Relaxed structures from a DFT study of Ti on Si's site at the Si core of the basal 30° Shockley partial in SiC (P63mc)

They can include metastable forms and reference structures, such as a clean host or a free molecule. Learned potentials proposed many of the starting structures, and made any amorphous part.

The defect in the perfect supercell (C448Si447Ti, charge -2, net moment 0.5 μB), relaxed in r2SCAN:
896
Lattice="18.6574 -20.1532 -1.5388 18.6574 20.1532 1.5388 0 0 12.3107" pbc="T T T"
Si 17.776 -17.636 -0.009
C 17.757 -15.727 0.01
Si 15.99 -15.114 0.002
Si 21.321 -15.119 -0.003
C 15.988 -13.223 0
C 21.324 -13.226 0.001
Si 14.214 -12.595 0
Si 19.545 -12.6 -0.001
Si 24.876 -12.598 0
C 14.215 -10.7 0.001
C 19.547 -10.702 0.001
C 24.878 -10.702 0.002
Si 10.663 -10.078 0.001
Si 15.993 -10.079 0.001
Si 21.323 -10.08 0.001
Si 26.654 -10.079 0.001
C 10.663 -8.19 0
C 15.993 -8.189 0
C 21.323 -8.19 0
C 26.653 -8.19 0
Si 7.11 -7.559 0
Si 12.44 -7.559 0
Si 17.77 -7.56 0
Si 23.099 -7.56 0
Si 28.43 -7.559 0
C 7.112 -5.666 -0.002
C 12.44 -5.664 -0.002
C 17.769 -5.664 -0.002
C 23.098 -5.665 -0.002
C 28.427 -5.664 -0.002
Si 5.334 -5.041 -0.001
Si 10.663 -5.04 -0.001
Si 15.992 -5.04 -0.002
Si 21.322 -5.041 -0.002
Si 26.651 -5.04 -0.002
Si 31.982 -5.037 -0.001
C 5.339 -3.154 0
C 10.666 -3.152 0
C 15.994 -3.152 0
C 21.322 -3.152 0
C 26.65 -3.152 0
C 31.979 -3.149 0
Si 3.558 -2.523 0
Si 8.889 -2.52 0.001
Si 14.217 -2.52 0.001
Si 19.546 -2.521 0
Si 24.875 -2.52 0
Si 30.204 -2.519 0
C 35.328 -0.683 0.002
C 3.565 -0.628 0.001
C 8.893 -0.626 0.002
C 14.219 -0.626 0.002
C 19.547 -0.626 0.002
C 24.873 -0.626 0.001
C 30.195 -0.625 0.001
Si 5.336 -0.004 0.001
Si 10.667 -0.002 0.002
Si 15.995 -0.001 0.002
Si 21.323 -0.001 0.001
Si 26.65 -0.002 0.001
Si 31.974 -0.003 0.001
C 18.658 -18.266 1.542
Si 20.433 -17.64 1.535
C 15.097 -15.737 1.54
C 20.432 -15.74 1.537
Si 18.653 -15.116 1.537
C 13.324 -13.226 1.539
C 18.658 -13.224 1.54
C 23.989 -13.228 1.539
Si 16.881 -12.597 1.538
Si 22.21 -12.598 1.539
C 11.55 -10.702 1.541
C 16.881 -10.701 1.54
C 22.212 -10.702 1.541
Si 13.328 -10.078 1.54
Si 18.659 -10.079 1.54
Si 23.988 -10.079 1.54
C 7.998 -8.191 1.539
C 13.328 -8.189 1.539
C 18.658 -8.19 1.539
C 23.988 -8.19 1.539
C 29.318 -8.19 1.539
Si 9.774 -7.559 1.539
Si 15.104 -7.559 1.539
Si 20.434 -7.56 1.538
Si 25.764 -7.559 1.539
C 9.776 -5.665 1.537
C 15.104 -5.664 1.537
C 20.433 -5.664 1.537
C 25.762 -5.664 1.537
C 31.092 -5.664 1.538
Si 7.999 -5.04 1.538
Si 13.328 -5.04 1.538
Si 18.657 -5.041 1.537
Si 23.986 -5.041 1.537
Si 29.317 -5.039 1.538
C 8.003 -3.152 1.539
C 13.33 -3.152 1.539
C 18.658 -3.152 1.539
C 23.986 -3.152 1.538
C 29.314 -3.151 1.539
Si 6.225 -2.521 1.539
Si 11.553 -2.52 1.539
Si 16.882 -2.52 1.539
Si 22.21 -2.52 1.539
Si 27.539 -2.52 1.539
Si 32.865 -2.517 1.544
C 6.232 -0.626 1.541
C 11.556 -0.626 1.541
C 16.883 -0.626 1.541
C 22.21 -0.626 1.541
C 27.535 -0.626 1.541
Si 8.003 -0.002 1.54
Si 13.331 -0.001 1.541
Si 18.659 -0.001 1.54
Si 23.986 -0.001 1.54
Si 29.312 -0.002 1.541
C 2.671 1.887 1.54
C 8.001 1.887 1.54
C 13.33 1.887 1.54
C 18.658 1.887 1.539
C 23.986 1.887 1.539
C 29.314 1.887 1.539
C 34.641 1.891 1.543
Si 4.441 2.516 1.539
Si 9.775 2.518 1.539
Si 15.105 2.518 1.539
Si 20.434 2.518 1.538
Si 25.763 2.518 1.538
Si 31.094 2.517 1.539
C 4.444 4.413 1.538
C 9.774 4.413 1.538
C 15.104 4.413 1.537
C 20.433 4.413 1.536
C 25.762 4.413 1.537
C 31.092 4.413 1.538
Si 7.996 5.036 1.538
Si 13.327 5.037 1.538
Si 18.657 5.037 1.537
Si 23.986 5.037 1.537
Si 29.317 5.036 1.537
C 7.997 6.925 1.539
C 13.327 6.925 1.539
C 18.657 6.926 1.539
C 23.987 6.925 1.538
C 29.317 6.926 1.539
Si 11.55 7.556 1.539
Si 16.881 7.558 1.539
Si 22.211 7.557 1.539
Si 27.542 7.556 1.539
C 11.551 9.451 1.541
C 16.882 9.451 1.541
C 22.213 9.451 1.54
C 27.543 9.451 1.54
Si 13.327 10.076 1.54
Si 18.659 10.077 1.54
Si 23.99 10.074 1.54
C 13.326 11.963 1.539
C 18.658 11.964 1.539
C 23.991 11.96 1.539
Si 15.103 12.595 1.539
Si 20.433 12.6 1.539
C 15.1 14.487 1.538
C 20.432 14.494 1.538
Si 18.656 15.139 1.538
C 18.659 17.046 1.539
Si 16.841 17.632 1.539
Ti 18.607 20.012 1.535
C 32.832 -0.624 1.561
Si 2.686 -0.006 1.562
Si 34.611 -0.001 1.55
C 0.989 -0.684 1.68
Si 17.771 -17.637 3.075
C 17.766 -15.739 3.078
Si 15.99 -15.118 3.077
Si 21.32 -15.12 3.075
C 15.991 -13.227 3.078
C 21.323 -13.228 3.078
Si 14.215 -12.597 3.077
Si 19.546 -12.597 3.078
Si 24.876 -12.598 3.078
C 14.216 -10.701 3.079
C 19.547 -10.701 3.079
C 24.878 -10.703 3.079
Si 10.663 -10.078 3.079
Si 15.994 -10.079 3.079
Si 21.324 -10.079 3.079
Si 26.654 -10.079 3.079
C 10.663 -8.19 3.078
C 15.993 -8.189 3.078
C 21.323 -8.19 3.078
C 26.653 -8.19 3.078
Si 7.109 -7.559 3.078
Si 12.44 -7.559 3.078
Si 17.77 -7.56 3.077
Si 23.099 -7.56 3.077
Si 28.429 -7.559 3.078
C 7.111 -5.666 3.077
C 12.44 -5.664 3.076
C 17.769 -5.664 3.076
C 23.098 -5.664 3.075
C 28.427 -5.665 3.076
Si 5.334 -5.04 3.076
Si 10.663 -5.04 3.076
Si 15.993 -5.04 3.076
Si 21.321 -5.041 3.076
Si 26.651 -5.04 3.076
Si 31.981 -5.04 3.078
C 5.341 -3.155 3.079
C 10.666 -3.152 3.078
C 15.994 -3.152 3.078
C 21.322 -3.152 3.077
C 26.65 -3.152 3.078
C 31.976 -3.153 3.081
Si 3.564 -2.518 3.079
Si 8.889 -2.52 3.078
Si 14.218 -2.52 3.078
Si 19.546 -2.52 3.078
Si 24.874 -2.521 3.078
Si 30.202 -2.52 3.08
C 3.595 -0.627 3.095
C 8.894 -0.626 3.08
C 14.22 -0.626 3.08
C 19.547 -0.626 3.08
C 24.873 -0.626 3.079
C 30.189 -0.626 3.086
C 35.538 -0.627 3.076
Si 0.018 -0.004 3.085
Si 5.351 -0.002 3.087
Si 10.667 -0.002 3.079
Si 15.995 -0.001 3.079
Si 21.322 -0.001 3.079
Si 26.649 -0.002 3.079
Si 31.964 0 3.088
C 5.339 1.888 3.079
C 10.666 1.887 3.079
C 15.994 1.887 3.078
C 21.322 1.887 3.078
C 26.65 1.887 3.078
C 31.976 1.89 3.081
Si 7.111 2.518 3.078
Si 12.441 2.518 3.078
Si 17.77 2.518 3.078
Si 23.098 2.518 3.077
Si 28.428 2.518 3.078
Si 33.758 2.519 3.077
C 7.11 4.413 3.077
C 12.439 4.413 3.076
C 17.768 4.413 3.075
C 23.097 4.413 3.075
C 28.427 4.413 3.076
Si 5.33 5.034 3.076
Si 10.662 5.036 3.076
Si 15.992 5.037 3.076
Si 21.321 5.037 3.076
Si 26.651 5.037 3.076
Si 31.981 5.037 3.077
C 10.662 6.925 3.078
C 15.992 6.925 3.078
C 21.322 6.926 3.077
C 26.652 6.925 3.077
Si 8.884 7.556 3.078
Si 14.216 7.557 3.078
Si 19.546 7.558 3.078
Si 24.876 7.557 3.078
Si 30.207 7.557 3.078
C 8.885 9.451 3.079
C 14.216 9.451 3.079
C 19.547 9.451 3.079
C 24.878 9.45 3.08
Si 10.662 10.075 3.079
Si 15.993 10.077 3.079
Si 21.324 10.077 3.079
Si 26.655 10.075 3.079
C 15.992 11.964 3.078
C 21.324 11.964 3.077
Si 12.438 12.595 3.078
Si 17.77 12.6 3.076
Si 23.102 12.593 3.078
C 17.768 14.494 3.074
C 23.106 14.483 3.076
Si 15.987 15.111 3.08
Si 21.329 15.11 3.077
C 15.98 16.988 3.087
C 21.341 16.985 3.08
Si 19.57 17.633 3.111
C 18.656 -18.264 4.617
Si 20.434 -17.64 4.617
C 15.099 -15.74 4.615
C 20.433 -15.741 4.615
Si 18.655 -15.119 4.615
C 13.325 -13.227 4.616
C 18.658 -13.227 4.616
C 23.989 -13.229 4.617
Si 16.881 -12.598 4.617
Si 22.211 -12.599 4.617
C 11.551 -10.702 4.618
C 16.882 -10.702 4.618
C 22.212 -10.703 4.618
Si 13.328 -10.079 4.618
Si 18.659 -10.079 4.618
Si 23.988 -10.079 4.618
C 7.998 -8.19 4.617
C 13.328 -8.19 4.617
C 18.658 -8.189 4.617
C 23.988 -8.19 4.617
C 29.318 -8.191 4.617
Si 9.774 -7.559 4.617
Si 15.105 -7.559 4.616
Si 20.434 -7.559 4.616
Si 25.764 -7.559 4.616
C 9.776 -5.665 4.615
C 15.104 -5.664 4.615
C 20.433 -5.664 4.614
C 25.762 -5.665 4.614
C 31.091 -5.666 4.616
Si 7.999 -5.04 4.616
Si 13.328 -5.04 4.615
Si 18.657 -5.04 4.615
Si 23.986 -5.041 4.615
Si 29.315 -5.04 4.616
C 8.004 -3.152 4.618
C 13.331 -3.152 4.617
C 18.658 -3.152 4.616
C 23.985 -3.152 4.616
C 29.312 -3.153 4.618
Si 6.226 -2.52 4.618
Si 11.554 -2.52 4.617
Si 16.882 -2.52 4.617
Si 22.21 -2.52 4.616
Si 27.538 -2.52 4.617
Si 32.87 -2.52 4.617
C 0.889 -0.625 4.637
C 6.239 -0.626 4.623
C 11.558 -0.626 4.618
C 16.883 -0.626 4.619
C 22.209 -0.626 4.618
C 27.533 -0.626 4.62
C 32.867 -0.625 4.619
Si 2.671 -0.006 4.617
Si 8.008 -0.002 4.621
Si 13.332 -0.001 4.618
Si 18.659 -0.001 4.618
Si 23.985 -0.001 4.618
Si 29.309 -0.001 4.621
Si 34.65 -0.003 4.615
C 2.668 1.885 4.617
C 8.003 1.887 4.618
C 13.33 1.887 4.617
C 18.658 1.887 4.617
C 23.985 1.887 4.616
C 29.313 1.888 4.618
C 34.647 1.888 4.616
Si 4.443 2.514 4.616
Si 9.776 2.518 4.617
Si 15.105 2.518 4.617
Si 20.434 2.518 4.616
Si 25.762 2.518 4.616
Si 31.092 2.519 4.617
C 4.442 4.412 4.615
C 9.775 4.413 4.615
C 15.104 4.413 4.614
C 20.433 4.413 4.614
C 25.762 4.413 4.614
C 31.09 4.415 4.616
Si 7.996 5.036 4.616
Si 13.327 5.037 4.615
Si 18.657 5.037 4.614
Si 23.986 5.037 4.614
Si 29.316 5.037 4.615
C 7.997 6.925 4.617
C 13.327 6.925 4.617
C 18.657 6.925 4.616
C 23.987 6.925 4.616
C 29.317 6.926 4.616
Si 11.55 7.556 4.617
Si 16.881 7.557 4.617
Si 22.211 7.557 4.616
Si 27.541 7.557 4.617
C 11.551 9.45 4.618
C 16.882 9.451 4.618
C 22.212 9.451 4.618
C 27.543 9.451 4.618
Si 13.327 10.075 4.618
Si 18.658 10.077 4.617
Si 23.99 10.075 4.618
C 13.325 11.962 4.617
C 18.657 11.964 4.616
C 23.99 11.962 4.617
Si 15.103 12.593 4.618
Si 20.435 12.596 4.617
C 15.099 14.484 4.618
C 20.435 14.487 4.616
Si 18.655 15.111 4.619
C 18.653 16.987 4.626
Si 16.881 17.632 4.614
Si 17.771 -17.637 6.158
C 17.766 -15.739 6.153
Si 15.99 -15.118 6.154
Si 21.32 -15.12 6.156
C 15.991 -13.227 6.155
C 21.323 -13.228 6.155
Si 14.215 -12.597 6.156
Si 19.546 -12.597 6.155
Si 24.876 -12.598 6.156
C 14.216 -10.701 6.157
C 19.547 -10.701 6.156
C 24.878 -10.703 6.157
Si 10.663 -10.078 6.157
Si 15.994 -10.079 6.157
Si 21.324 -10.079 6.156
Si 26.654 -10.079 6.157
C 10.663 -8.19 6.156
C 15.993 -8.189 6.155
C 21.323 -8.19 6.155
C 26.653 -8.19 6.155
Si 7.109 -7.558 6.155
Si 12.44 -7.559 6.155
Si 17.77 -7.559 6.155
Si 23.099 -7.56 6.155
Si 28.429 -7.56 6.155
C 7.11 -5.664 6.154
C 12.44 -5.664 6.154
C 17.769 -5.664 6.153
C 23.098 -5.664 6.153
C 28.426 -5.665 6.154
Si 5.332 -5.038 6.154
Si 10.664 -5.04 6.154
Si 15.993 -5.04 6.154
Si 21.321 -5.041 6.154
Si 26.65 -5.041 6.154
Si 31.981 -5.04 6.154
C 5.336 -3.151 6.155
C 10.668 -3.152 6.156
C 15.994 -3.151 6.155
C 21.322 -3.152 6.155
C 26.648 -3.152 6.155
C 31.979 -3.152 6.155
Si 3.556 -2.518 6.155
Si 8.891 -2.52 6.156
Si 14.218 -2.52 6.156
Si 19.546 -2.52 6.155
Si 24.873 -2.521 6.155
Si 30.204 -2.52 6.155
C 3.564 -0.626 6.156
C 8.9 -0.626 6.157
C 14.22 -0.626 6.157
C 19.546 -0.626 6.157
C 24.871 -0.626 6.157
C 30.201 -0.625 6.156
C 35.535 -0.625 6.156
Si 0.002 -0.001 6.156
Si 5.339 -0.003 6.157
Si 10.67 -0.002 6.157
Si 15.995 -0.001 6.157
Si 21.322 -0.001 6.157
Si 26.646 -0.001 6.156
Si 31.982 -0.001 6.156
C 5.336 1.886 6.156
C 10.667 1.887 6.156
C 15.994 1.887 6.156
C 21.322 1.887 6.155
C 26.649 1.888 6.155
C 31.98 1.888 6.155
Si 7.11 2.517 6.156
Si 12.441 2.518 6.156
Si 17.77 2.518 6.155
Si 23.098 2.518 6.155
Si 28.426 2.519 6.155
Si 33.761 2.517 6.155
C 7.109 4.412 6.154
C 12.44 4.413 6.154
C 17.768 4.413 6.153
C 23.097 4.413 6.153
C 28.425 4.414 6.154
Si 5.329 5.034 6.154
Si 10.662 5.037 6.154
Si 15.992 5.037 6.154
Si 21.321 5.037 6.153
Si 26.651 5.037 6.154
Si 31.982 5.037 6.154
C 10.662 6.925 6.156
C 15.992 6.925 6.155
C 21.322 6.925 6.155
C 26.652 6.926 6.155
Si 8.885 7.556 6.156
Si 14.215 7.557 6.156
Si 19.546 7.557 6.155
Si 24.876 7.557 6.155
Si 30.207 7.556 6.155
C 14.216 9.45 6.157
C 8.885 9.45 6.157
C 19.547 9.451 6.157
C 24.878 9.45 6.157
Si 10.662 10.075 6.157
Si 15.993 10.075 6.157
Si 21.324 10.076 6.157
Si 26.654 10.075 6.157
C 15.991 11.961 6.156
C 21.324 11.963 6.156
Si 12.437 12.594 6.156
Si 17.768 12.594 6.156
Si 23.1 12.596 6.155
C 17.765 14.483 6.156
C 23.101 14.489 6.154
Si 15.99 15.114 6.155
Si 21.322 15.116 6.154
C 15.988 17.001 6.155
C 21.325 17.003 6.155
Si 19.544 17.637 6.158
C 18.658 -18.265 7.692
Si 20.433 -17.64 7.698
C 15.097 -15.737 7.69
C 20.432 -15.74 7.694
Si 18.652 -15.116 7.693
C 13.324 -13.226 7.694
C 18.658 -13.224 7.692
C 23.989 -13.228 7.694
Si 16.881 -12.597 7.695
Si 22.211 -12.598 7.694
C 11.55 -10.702 7.696
C 16.881 -10.701 7.695
C 22.212 -10.702 7.695
Si 13.328 -10.078 7.696
Si 18.659 -10.079 7.696
Si 23.988 -10.079 7.695
C 7.998 -8.19 7.694
C 13.328 -8.189 7.694
C 18.658 -8.19 7.694
C 23.988 -8.19 7.694
C 29.318 -8.191 7.694
Si 9.774 -7.559 7.694
Si 15.105 -7.559 7.694
Si 20.434 -7.56 7.694
Si 25.764 -7.559 7.694
C 9.776 -5.665 7.692
C 15.104 -5.664 7.692
C 20.433 -5.664 7.692
C 25.762 -5.665 7.692
C 31.091 -5.666 7.692
Si 7.999 -5.04 7.693
Si 13.328 -5.04 7.693
Si 18.657 -5.041 7.692
Si 23.986 -5.041 7.692
Si 29.315 -5.04 7.692
C 8.004 -3.152 7.693
C 13.331 -3.152 7.694
C 18.658 -3.152 7.694
C 23.985 -3.152 7.694
C 29.312 -3.153 7.692
Si 6.226 -2.52 7.694
Si 11.554 -2.52 7.695
Si 16.882 -2.52 7.695
Si 22.21 -2.52 7.694
Si 27.538 -2.52 7.693
Si 32.87 -2.52 7.694
C 0.89 -0.625 7.675
C 6.239 -0.626 7.69
C 11.557 -0.626 7.697
C 16.883 -0.626 7.696
C 22.209 -0.626 7.696
C 27.533 -0.626 7.693
C 32.867 -0.625 7.694
Si 2.671 -0.006 7.695
Si 8.008 -0.002 7.693
Si 13.332 -0.001 7.696
Si 18.659 -0.001 7.696
Si 23.985 -0.001 7.696
Si 29.309 -0.001 7.692
Si 34.65 -0.003 7.698
C 2.668 1.885 7.695
C 8.003 1.887 7.694
C 13.33 1.887 7.695
C 18.658 1.887 7.694
C 23.985 1.887 7.694
C 29.313 1.888 7.692
C 34.647 1.888 7.694
Si 4.443 2.514 7.695
Si 9.776 2.518 7.694
Si 15.105 2.518 7.694
Si 20.434 2.518 7.694
Si 25.762 2.518 7.694
Si 31.092 2.519 7.693
C 4.442 4.412 7.693
C 9.775 4.413 7.693
C 15.104 4.413 7.692
C 20.433 4.413 7.692
C 25.762 4.413 7.692
C 31.09 4.415 7.691
Si 7.996 5.036 7.693
Si 13.327 5.037 7.693
Si 18.657 5.037 7.692
Si 23.986 5.037 7.692
Si 29.316 5.037 7.692
C 7.997 6.925 7.694
C 13.327 6.925 7.694
C 18.657 6.925 7.694
C 23.987 6.925 7.694
C 29.317 6.926 7.694
Si 11.55 7.556 7.695
Si 16.881 7.557 7.694
Si 22.211 7.557 7.694
Si 27.541 7.557 7.694
C 16.882 9.45 7.696
C 11.551 9.45 7.696
C 22.212 9.451 7.696
C 27.543 9.451 7.696
Si 13.327 10.075 7.696
Si 18.659 10.075 7.696
Si 23.989 10.076 7.696
C 13.326 11.962 7.694
C 18.658 11.961 7.694
C 23.989 11.963 7.694
Si 15.103 12.594 7.694
Si 20.435 12.596 7.694
C 15.1 14.487 7.693
C 20.434 14.489 7.693
Si 18.655 15.113 7.693
C 18.656 16.998 7.694
Si 16.88 17.634 7.694
Si 17.776 -17.635 9.242
C 17.757 -15.727 9.22
Si 15.99 -15.114 9.229
Si 21.321 -15.118 9.234
C 15.988 -13.223 9.232
C 21.324 -13.226 9.232
Si 14.214 -12.595 9.233
Si 19.545 -12.6 9.234
Si 24.876 -12.598 9.233
C 14.215 -10.7 9.235
C 19.547 -10.702 9.234
C 24.877 -10.703 9.234
Si 10.663 -10.078 9.234
Si 15.993 -10.079 9.234
Si 21.323 -10.08 9.234
Si 26.654 -10.079 9.234
C 10.663 -8.19 9.233
C 15.993 -8.189 9.233
C 21.323 -8.19 9.233
C 26.653 -8.19 9.233
Si 7.109 -7.559 9.233
Si 12.44 -7.559 9.233
Si 17.77 -7.56 9.233
Si 23.099 -7.56 9.233
Si 28.429 -7.559 9.233
C 7.111 -5.666 9.231
C 12.44 -5.664 9.231
C 17.769 -5.664 9.231
C 23.098 -5.665 9.231
C 28.427 -5.665 9.231
Si 5.334 -5.04 9.232
Si 10.663 -5.04 9.232
Si 15.992 -5.04 9.231
Si 21.321 -5.041 9.231
Si 26.651 -5.04 9.231
Si 31.981 -5.04 9.23
C 5.341 -3.154 9.231
C 10.666 -3.152 9.233
C 15.994 -3.152 9.233
C 21.322 -3.152 9.233
C 26.65 -3.152 9.232
C 31.976 -3.153 9.229
Si 3.564 -2.518 9.232
Si 8.889 -2.52 9.233
Si 14.218 -2.52 9.234
Si 19.546 -2.52 9.233
Si 24.874 -2.521 9.233
Si 30.202 -2.52 9.23
C 3.595 -0.626 9.218
C 8.894 -0.626 9.235
C 14.22 -0.626 9.236
C 19.547 -0.626 9.235
C 24.873 -0.626 9.234
C 30.19 -0.626 9.227
C 35.538 -0.628 9.237
Si 0.018 -0.004 9.226
Si 5.351 -0.002 9.226
Si 10.667 -0.002 9.235
Si 15.995 -0.001 9.235
Si 21.322 -0.001 9.235
Si 26.649 -0.002 9.233
Si 31.965 0 9.224
C 5.339 1.888 9.233
C 10.666 1.887 9.234
C 15.994 1.887 9.234
C 21.322 1.887 9.233
C 26.65 1.887 9.232
C 31.976 1.89 9.229
Si 7.111 2.518 9.233
Si 12.441 2.518 9.233
Si 17.77 2.518 9.233
Si 23.098 2.518 9.233
Si 28.428 2.518 9.232
Si 33.758 2.519 9.233
C 7.11 4.413 9.232
C 12.439 4.413 9.232
C 17.768 4.413 9.231
C 23.097 4.413 9.231
C 28.427 4.413 9.231
Si 5.33 5.034 9.232
Si 10.662 5.036 9.232
Si 15.992 5.037 9.232
Si 21.321 5.037 9.231
Si 26.651 5.037 9.231
Si 31.981 5.037 9.231
C 10.662 6.925 9.233
C 15.992 6.925 9.233
C 21.322 6.925 9.233
C 26.652 6.925 9.232
Si 8.884 7.556 9.233
Si 14.215 7.557 9.233
Si 19.546 7.557 9.233
Si 24.876 7.557 9.233
Si 30.207 7.557 9.233
C 14.216 9.45 9.235
C 8.885 9.45 9.235
C 19.547 9.451 9.235
C 24.878 9.45 9.234
Si 10.661 10.075 9.235
Si 15.993 10.075 9.234
Si 21.324 10.076 9.234
Si 26.655 10.075 9.234
C 15.991 11.961 9.233
C 21.324 11.963 9.233
Si 12.437 12.594 9.233
Si 17.768 12.594 9.232
Si 23.1 12.596 9.233
C 17.765 14.483 9.23
C 23.101 14.489 9.232
Si 15.99 15.114 9.231
Si 21.322 15.116 9.232
C 15.988 17 9.233
C 21.326 17.003 9.233
Si 19.544 17.637 9.231
C 0.992 -0.685 10.63
C 18.647 -18.182 10.771
Si 20.415 -17.643 10.773
C 15.101 -15.737 10.771
C 20.44 -15.734 10.771
Si 18.652 -15.129 10.771
C 13.324 -13.226 10.772
C 18.656 -13.23 10.772
C 23.989 -13.228 10.772
Si 16.881 -12.599 10.772
Si 22.21 -12.598 10.772
C 11.55 -10.702 10.773
C 16.881 -10.701 10.773
C 22.212 -10.702 10.773
Si 13.327 -10.078 10.773
Si 18.658 -10.079 10.773
Si 23.988 -10.079 10.773
C 7.998 -8.191 10.772
C 13.328 -8.189 10.772
C 18.658 -8.19 10.772
C 23.988 -8.19 10.772
C 29.318 -8.19 10.772
Si 9.774 -7.559 10.772
Si 15.105 -7.559 10.772
Si 20.434 -7.56 10.772
Si 25.764 -7.559 10.772
C 9.776 -5.665 10.77
C 15.104 -5.664 10.77
C 20.433 -5.664 10.77
C 25.762 -5.664 10.77
C 31.092 -5.664 10.77
Si 7.999 -5.04 10.77
Si 13.328 -5.04 10.77
Si 18.657 -5.041 10.77
Si 23.986 -5.041 10.77
Si 29.316 -5.039 10.77
C 8.003 -3.152 10.772
C 13.33 -3.152 10.772
C 18.658 -3.152 10.772
C 23.986 -3.152 10.771
C 29.314 -3.151 10.771
Si 6.225 -2.521 10.772
Si 11.553 -2.52 10.772
Si 16.882 -2.52 10.772
Si 22.21 -2.52 10.772
Si 27.539 -2.52 10.771
Si 32.865 -2.517 10.767
C 6.232 -0.626 10.772
C 11.556 -0.626 10.774
C 16.883 -0.626 10.774
C 22.21 -0.626 10.774
C 27.535 -0.626 10.773
C 32.832 -0.624 10.752
Si 2.688 -0.006 10.751
Si 8.003 -0.002 10.774
Si 13.331 -0.002 10.774
Si 18.659 -0.001 10.774
Si 23.986 -0.001 10.773
Si 29.312 -0.002 10.771
Si 34.612 -0.001 10.763
C 2.671 1.887 10.771
C 8.001 1.887 10.773
C 13.33 1.887 10.773
C 18.658 1.887 10.772
C 23.986 1.887 10.772
C 29.314 1.887 10.771
C 34.641 1.891 10.768
Si 4.441 2.516 10.772
Si 9.775 2.518 10.772
Si 15.105 2.518 10.772
Si 20.434 2.518 10.772
Si 25.763 2.518 10.771
Si 31.094 2.517 10.771
C 4.444 4.413 10.77
C 9.774 4.413 10.771
C 15.104 4.413 10.77
C 20.433 4.413 10.77
C 25.762 4.413 10.77
C 31.092 4.414 10.77
Si 7.996 5.036 10.771
Si 13.327 5.037 10.771
Si 18.657 5.037 10.77
Si 23.986 5.037 10.77
Si 29.317 5.036 10.77
C 7.997 6.925 10.772
C 13.327 6.925 10.772
C 18.657 6.925 10.772
C 23.987 6.925 10.771
C 29.317 6.926 10.771
Si 11.55 7.556 10.773
Si 16.881 7.557 10.772
Si 22.211 7.557 10.772
Si 27.542 7.556 10.772
C 11.55 9.45 10.774
C 16.882 9.451 10.774
C 22.212 9.451 10.774
C 27.543 9.451 10.773
Si 13.327 10.075 10.773
Si 18.658 10.077 10.774
Si 23.99 10.075 10.773
C 13.325 11.962 10.772
C 18.657 11.964 10.773
C 23.99 11.962 10.771
Si 15.103 12.593 10.771
Si 20.435 12.596 10.771
C 15.099 14.484 10.768
C 20.435 14.487 10.77
Si 18.655 15.111 10.767
C 18.653 16.988 10.762
Si 16.881 17.632 10.775
C 5.336 1.886 12.311
C 10.666 1.887 12.311
C 15.994 1.887 12.311
C 21.322 1.887 12.311
C 26.65 1.887 12.31
C 31.979 1.888 12.311
Si 7.109 2.516 12.311
Si 12.441 2.518 12.311
Si 17.77 2.518 12.311
Si 23.099 2.518 12.31
Si 28.428 2.517 12.31
Si 33.762 2.517 12.31
C 7.109 4.412 12.31
C 12.439 4.413 12.309
C 17.768 4.413 12.308
C 23.097 4.413 12.308
C 28.427 4.413 12.309
Si 5.33 5.035 12.31
Si 10.662 5.036 12.31
Si 15.992 5.037 12.309
Si 21.321 5.037 12.309
Si 26.652 5.037 12.309
Si 31.984 5.036 12.309
C 10.662 6.925 12.311
C 15.992 6.925 12.311
C 21.322 6.925 12.31
C 26.652 6.925 12.31
Si 8.884 7.556 12.311
Si 14.216 7.557 12.311
Si 19.546 7.558 12.311
Si 24.877 7.556 12.31
Si 30.207 7.556 12.311
C 24.878 9.45 12.312
C 8.885 9.451 12.312
C 14.216 9.451 12.312
C 19.547 9.451 12.313
Si 10.662 10.075 12.312
Si 15.993 10.077 12.312
Si 21.324 10.077 12.313
Si 26.655 10.075 12.312
C 15.992 11.964 12.311
C 21.324 11.964 12.312
Si 12.438 12.595 12.311
Si 17.77 12.6 12.313
Si 23.102 12.593 12.311
C 17.768 14.494 12.312
C 23.106 14.483 12.309
Si 15.987 15.111 12.306
Si 21.329 15.11 12.309
C 15.98 16.988 12.302
C 21.342 16.985 12.308
Si 19.57 17.633 12.278
